Relaxed structures from a DFT study of the fcc Cu(111) / L12 Al3Zr(111) junction

They can include metastable forms and reference structures, such as a clean host or a free molecule. Learned potentials proposed many of the starting structures, and made any amorphous part.

The stack (45 Al, 78 Cu and 15 Zr atoms), relaxed in r2SCAN under constraints:
138
Lattice="10.0615 0 0 -5.0307 8.7135 0 0 0 33" pbc="T T F"
Cu 0 1.452 6.5
Cu 2.515 1.452 6.5
Cu 5.031 1.452 6.5
Cu 7.546 1.452 6.5
Cu -1.258 3.631 6.5
Cu 1.258 3.631 6.5
Cu 3.773 3.631 6.5
Cu 6.288 3.631 6.5
Cu -2.515 5.809 6.5
Cu 0 5.809 6.5
Cu 2.515 5.809 6.5
Cu 5.031 5.809 6.5
Cu -3.773 7.987 6.5
Cu -1.258 7.987 6.5
Cu 1.258 7.987 6.5
Cu 3.773 7.987 6.5
Cu 1.258 0.726 8.572
Cu 3.773 0.726 8.572
Cu 6.288 0.726 8.572
Cu 8.804 0.726 8.572
Cu 0 2.904 8.572
Cu 2.515 2.904 8.572
Cu 5.031 2.904 8.572
Cu 7.546 2.904 8.572
Cu -1.258 5.083 8.572
Cu 1.258 5.083 8.572
Cu 3.773 5.083 8.572
Cu 6.288 5.083 8.572
Cu -2.515 7.261 8.572
Cu 0 7.261 8.572
Cu 2.515 7.261 8.572
Cu 5.031 7.261 8.572
Cu 5.042 0.006 10.64
Cu -1.249 2.169 10.616
Cu 1.264 2.167 10.621
Cu 3.788 2.179 10.643
Cu 6.311 2.188 10.636
Cu -0.013 4.347 10.613
Cu -2.515 4.362 10.619
Cu 2.506 4.355 10.646
Cu 5.026 4.357 10.625
Cu -1.259 6.54 10.618
Cu 1.258 6.521 10.648
Cu -2.52 8.705 10.648
Cu 2.517 8.706 10.629
Cu 3.753 6.52 10.657
Cu 6.272 6.53 10.658
Cu 5.025 8.697 10.654
Cu 0.031 1.43 12.691
Cu 7.597 1.406 12.697
Cu 2.551 1.458 12.693
Cu 5.115 1.49 12.708
Cu -1.295 3.599 12.677
Cu 1.204 3.624 12.664
Cu 3.749 3.653 12.709
Cu 6.276 3.688 12.69
Cu -2.508 5.837 12.686
Cu -0.022 5.757 12.668
Cu 4.967 5.807 12.738
Cu 1.274 7.945 12.71
Cu 3.757 7.932 12.731
Cu -1.22 8 12.699
Cu 2.466 5.765 12.834
Cu -3.798 7.96 12.769
Cu 9.02 0.588 14.737
Cu 3.939 0.827 14.717
Cu 7.395 2.824 14.699
Cu 2.357 3.045 14.7
Cu -1.299 4.995 14.747
Cu 6.284 5.34 14.725
Cu 0.07 7.038 14.712
Cu 6.388 0.588 14.796
Cu 1.4 0.74 14.772
Cu -0.095 2.902 14.75
Cu 4.968 3.053 14.785
Cu -2.408 7.366 14.778
Cu 2.582 7.229 14.907
Cu 3.777 5.128 14.952
Al 0.63 1.827 16.84
Al -1.887 6.175 16.842
Al 3.078 0.327 16.875
Al 8.101 0.382 16.914
Al -1.805 3.314 16.862
Al 3.218 3.3 16.908
Al 5.607 4.677 16.911
Zr 0.693 4.774 16.884
Zr 5.589 7.6 16.88
Al 0.661 7.706 16.909
Zr 5.66 1.836 17.121
Al 3.147 6.176 17.053
Al -0.21 0.382 19.234
Al -0.188 3.287 19.226
Al -0.214 6.191 19.234
Al -2.742 7.622 19.227
Al 4.792 0.347 19.3
Zr 2.311 1.822 19.3
Al 7.377 1.84 19.3
Al 4.809 3.305 19.31
Zr -2.718 4.724 19.299
Al 2.294 4.736 19.275
Al 4.826 6.197 19.275
Zr 2.296 7.659 19.354
Al 1.459 0.359 21.645
Zr -1.036 1.832 21.616
Al -1.026 4.732 21.645
Zr 3.983 4.736 21.628
Zr -1.054 7.63 21.617
Al 6.491 0.392 21.672
Al 3.986 1.826 21.667
Al 1.463 3.29 21.652
Al 6.501 3.278 21.666
Al -3.567 6.195 21.651
Al 1.455 6.167 21.658
Al 4.008 7.641 21.659
Al 3.147 0.376 24.009
Al 8.177 0.376 24.009
Al 0.631 1.828 24.009
Zr 5.662 1.828 24.009
Al -1.884 3.28 24.009
Al 3.147 3.28 24.009
Zr 0.631 4.733 24.009
Al 5.662 4.733 24.009
Al -1.884 6.185 24.009
Al 3.147 6.185 24.009
Zr -4.4 7.637 24.009
Al 0.631 7.637 24.009
Al -0.207 0.376 26.362
Al 4.823 0.376 26.362
Zr 2.308 1.828 26.362
Al 7.339 1.828 26.362
Al -0.207 3.28 26.362
Al 4.823 3.28 26.362
Zr -2.723 4.733 26.362
Al 2.308 4.733 26.362
Al -0.207 6.185 26.362
Al 4.823 6.185 26.362
Al -2.723 7.637 26.362
Zr 2.308 7.637 26.362

The stack (45 Al, 77 Cu and 15 Zr atoms), relaxed in r2SCAN under constraints:
137
Lattice="10.0615 0 0 -5.0307 8.7135 0 0 0 33" pbc="T T F"
Cu 0 1.452 6.5
Cu 2.515 1.452 6.5
Cu 5.031 1.452 6.5
Cu 7.546 1.452 6.5
Cu -1.258 3.631 6.5
Cu 1.258 3.631 6.5
Cu 3.773 3.631 6.5
Cu 6.288 3.631 6.5
Cu -2.515 5.809 6.5
Cu 0 5.809 6.5
Cu 2.515 5.809 6.5
Cu 5.031 5.809 6.5
Cu -3.773 7.987 6.5
Cu -1.258 7.987 6.5
Cu 1.258 7.987 6.5
Cu 3.773 7.987 6.5
Cu 1.258 0.726 8.572
Cu 3.773 0.726 8.572
Cu 6.288 0.726 8.572
Cu 8.804 0.726 8.572
Cu 0 2.904 8.572
Cu 2.515 2.904 8.572
Cu 5.031 2.904 8.572
Cu 7.546 2.904 8.572
Cu -1.258 5.083 8.572
Cu 1.258 5.083 8.572
Cu 3.773 5.083 8.572
Cu 6.288 5.083 8.572
Cu -2.515 7.261 8.572
Cu 0 7.261 8.572
Cu 2.515 7.261 8.572
Cu 5.031 7.261 8.572
Cu -1.256 2.185 10.628
Cu 1.258 2.173 10.608
Cu 3.794 2.167 10.617
Cu 6.307 2.165 10.632
Cu 2.528 4.345 10.613
Cu 5.044 4.342 10.617
Cu -2.516 4.363 10.641
Cu -0.001 4.366 10.645
Cu -3.774 6.548 10.649
Cu 3.774 6.531 10.611
Cu -2.531 8.703 10.645
Cu -0.009 8.702 10.637
Cu 2.508 8.708 10.637
Cu 10.042 0.007 10.651
Cu -1.25 6.527 10.663
Cu 1.254 6.527 10.652
Cu 5.077 1.425 12.701
Cu 7.61 1.426 12.721
Cu 0.034 1.512 12.701
Cu 2.569 1.472 12.656
Cu 1.274 3.62 12.656
Cu 3.795 3.607 12.704
Cu 6.309 3.597 12.703
Cu -1.263 3.665 12.71
Cu 5.037 5.747 12.665
Cu -2.547 5.828 12.734
Cu 2.541 5.762 12.674
Cu 3.723 7.913 12.706
Cu -1.314 7.996 12.734
Cu 1.223 7.973 12.717
Cu 0.036 5.805 12.828
Cu -3.868 8.032 12.777
Cu 9.149 0.518 14.694
Cu 3.941 2.115 14.743
Cu 2.377 4.342 14.699
Cu 6.382 0.737 14.762
Cu 1.551 1.07 14.786
Cu 7.542 2.909 14.761
Cu 0.038 3.179 14.767
Cu 5.115 4.248 14.76
Cu -1.36 5.209 14.809
Cu 4.834 6.841 14.797
Cu 2.241 7.007 14.761
Cu -2.741 7.319 14.779
Cu -0.201 7.403 14.829
Al 3.372 0.872 16.749
Al 5.995 5.402 16.705
Al 3.438 3.853 16.814
Al 8.335 1.039 16.857
Al 0.94 2.411 16.863
Al -1.593 3.834 16.866
Zr 0.898 5.321 16.899
Al -1.611 6.79 16.877
Al 3.42 6.756 16.875
Al 0.912 8.224 16.868
Zr 5.865 2.444 16.985
Zr -4.207 8.264 17.018
Al 5.046 0.954 19.233
Al 7.574 2.439 19.25
Al 0.04 3.881 19.226
Al 5.047 3.904 19.231
Al 2.556 5.329 19.223
Al 0.041 6.777 19.225
Al 5.052 6.777 19.248
Al -2.473 8.24 19.243
Al 0.016 1.015 19.252
Zr 2.556 2.425 19.272
Zr -2.496 5.336 19.26
Zr 2.548 8.246 19.286
Al 1.704 0.972 21.625
Al 6.731 0.99 21.626
Zr -0.808 2.438 21.591
Al 4.239 2.431 21.621
Al 1.704 3.895 21.621
Al 6.734 3.879 21.625
Al -0.791 5.336 21.617
Zr 4.224 5.337 21.587
Al -3.325 6.797 21.624
Al 1.703 6.773 21.622
Zr -0.805 8.236 21.588
Al 4.239 8.243 21.63
Al 3.388 0.98 23.975
Al 8.418 0.98 23.975
Al 0.872 2.432 23.975
Zr 5.903 2.432 23.975
Al -1.643 3.885 23.975
Al 3.388 3.885 23.975
Zr 0.872 5.337 23.975
Al 5.903 5.337 23.975
Al -1.643 6.789 23.975
Al 3.388 6.789 23.975
Zr -4.158 8.241 23.975
Al 0.872 8.241 23.975
Al 0.034 0.98 26.328
Al 5.064 0.98 26.328
Zr 2.549 2.432 26.328
Al 7.58 2.432 26.328
Al 0.034 3.885 26.328
Al 5.064 3.885 26.328
Zr -2.482 5.337 26.328
Al 2.549 5.337 26.328
Al 0.034 6.789 26.328
Al 5.065 6.789 26.328
Al -2.482 8.241 26.328
Zr 2.549 8.241 26.328

One of the parted halves (45 Al and 15 Zr atoms), relaxed in r2SCAN with the first 24 atoms held:
60
Lattice="10.0615 0 0 -5.0307 8.7135 0 0 0 33" pbc="T T F"
Al 0.016 0.016 24.174
Al 5.046 0.016 24.174
Zr 2.531 1.468 24.174
Al 7.562 1.468 24.174
Al 0.016 2.921 24.174
Al 5.046 2.921 24.174
Zr -2.5 4.373 24.174
Al 2.531 4.373 24.174
Al 0.016 5.825 24.174
Al 5.046 5.825 24.174
Al -2.5 7.277 24.174
Zr 2.531 7.277 24.174
Al 1.692 0.016 26.527
Al 6.723 0.016 26.527
Zr -0.823 1.468 26.527
Al 4.208 1.468 26.527
Al 1.692 2.921 26.527
Al 6.723 2.921 26.527
Al -0.823 4.373 26.527
Zr 4.208 4.373 26.527
Al -3.338 5.825 26.527
Al 1.692 5.825 26.527
Zr -0.823 7.277 26.527
Al 4.208 7.277 26.527
Al 0.022 0.007 16.916
Al 5.053 0.025 16.915
Al 7.554 1.468 16.915
Al 0.022 2.929 16.915
Al 5.052 2.912 16.916
Al 2.523 4.373 16.915
Al 0.022 5.816 16.915
Al 5.053 5.834 16.915
Al -2.507 7.278 16.915
Zr 2.532 1.469 17.217
Zr -2.499 4.373 17.217
Zr 2.532 7.278 17.217
Al 6.709 0.041 19.418
Al 4.237 1.469 19.418
Al 1.678 2.946 19.418
Al 6.709 2.895 19.419
Al -0.795 4.373 19.418
Al 1.678 5.8 19.418
Al -3.352 5.85 19.419
Al 4.237 7.277 19.417
Al -3.353 8.704 19.418
Zr -0.822 1.468 19.502
Zr 4.209 4.373 19.502
Zr -0.822 7.278 19.501
Al 3.367 0.02 21.821
Al 8.398 0.012 21.821
Al 0.857 1.468 21.822
Zr 5.884 1.468 21.798
Al -1.664 2.924 21.821
Al 3.367 2.917 21.821
Zr 0.854 4.373 21.798
Al 5.888 4.373 21.822
Al -1.664 5.821 21.821
Al 3.367 5.829 21.821
Zr -4.177 7.277 21.798
Al 0.857 7.277 21.822
